Relaxed crystal structures

Ca3Sb2Te2S4 (R-3m), relaxed in r2SCAN+rVV10:
{"group": "R-3m", "cell": {"a": 4.083, "c": 60.008}, "sites": [["Ca", "3a", 0, 0, 0], ["Ca", "6c", 0, 0, 0.2794], ["Sb", "6c", 0, 0, 0.4433], ["Te", "6c", 0, 0, 0.1939], ["S", "6c", 0, 0, 0.0804], ["S", "6c", 0, 0, 0.3603]]}

K3SbTe3 (R3m), relaxed in r2SCAN+rVV10:
{"group": "R3m", "cell": {"a": 11.439, "c": 7.125}, "sites": [["K", "9b", 0.1441, -0.1441, 0.224], ["Sb", "3a", 0, 0, -0.1062], ["Te", "9b", 0.1264, -0.1264, 0.7219]]}

Cs3SbTe3 (R3m), relaxed in r2SCAN+rVV10:
{"group": "R3m", "cell": {"a": 11.958, "c": 7.798}, "sites": [["Cs", "9b", 0.1367, -0.1367, 0.33], ["Sb", "3a", 0, 0, -0.0258], ["Te", "9b", 0.1223, -0.1223, 0.826]]}

Cs3SbTe4 (I-43m), relaxed in r2SCAN+rVV10:
{"group": "I-43m", "cell": {"a": 9.061}, "sites": [["Cs", "6b", 0, 0.5, 0.5], ["Sb", "2a", 0, 0, 0], ["Te", "8c", 0.1752, 0.1752, 0.1752]]}

K3SbTe4 (I-43m), relaxed in r2SCAN+rVV10:
{"group": "I-43m", "cell": {"a": 8.437}, "sites": [["K", "6b", 0, 0.5, 0.5], ["Sb", "2a", 0, 0, 0], ["Te", "8c", 0.188, 0.188, 0.188]]}

Cs2AgSbTe4 (I-42m), relaxed in r2SCAN+rVV10:
{"group": "I-42m", "cell": {"a": 9.066, "c": 7.46}, "sites": [["Cs", "4c", 0, 0.5, 0], ["Ag", "2b", 0, 0, 0.5], ["Sb", "2a", 0, 0, 0], ["Te", "8i", 0.1648, 0.1648, 0.2356]]}

CsK4SbTe (P4/mmm), relaxed in r2SCAN+rVV10:
{"group": "P4/mmm", "cell": {"a": 5.897, "c": 8.388}, "sites": [["Sb", "1a", 0, 0, 0], ["Te", "1d", 0.5, 0.5, 0.5], ["Cs", "1c", 0.5, 0.5, 0], ["K", "4i", 0, 0.5, 0.2706]]}

CsRb4SbTe (P4/mmm), relaxed in r2SCAN+rVV10:
{"group": "P4/mmm", "cell": {"a": 6.096, "c": 8.728}, "sites": [["Sb", "1a", 0, 0, 0], ["Te", "1d", 0.5, 0.5, 0.5], ["Cs", "1c", 0.5, 0.5, 0], ["Rb", "4i", 0, 0.5, 0.2711]]}
